Relaxed crystal structures

Ti3AlC (Pm-3m), no spin, relaxed in r2SCAN:
{"group": "Pm-3m", "cell": {"a": 4.167}, "sites": [["Ti", "3c", 0, 0.5, 0.5], ["Al", "1a", 0, 0, 0], ["C", "1b", 0.5, 0.5, 0.5]]}

LiBa3N (P63/mmc), relaxed in r2SCAN:
{"group": "P6_3/mmc", "cell": {"a": 8.293, "c": 6.903}, "sites": [["Li", "2c", "1/3", "2/3", 0.25], ["Ba", "6h", 0.8541, 0.7082, 0.25], ["N", "2a", 0, 0, 0]]}
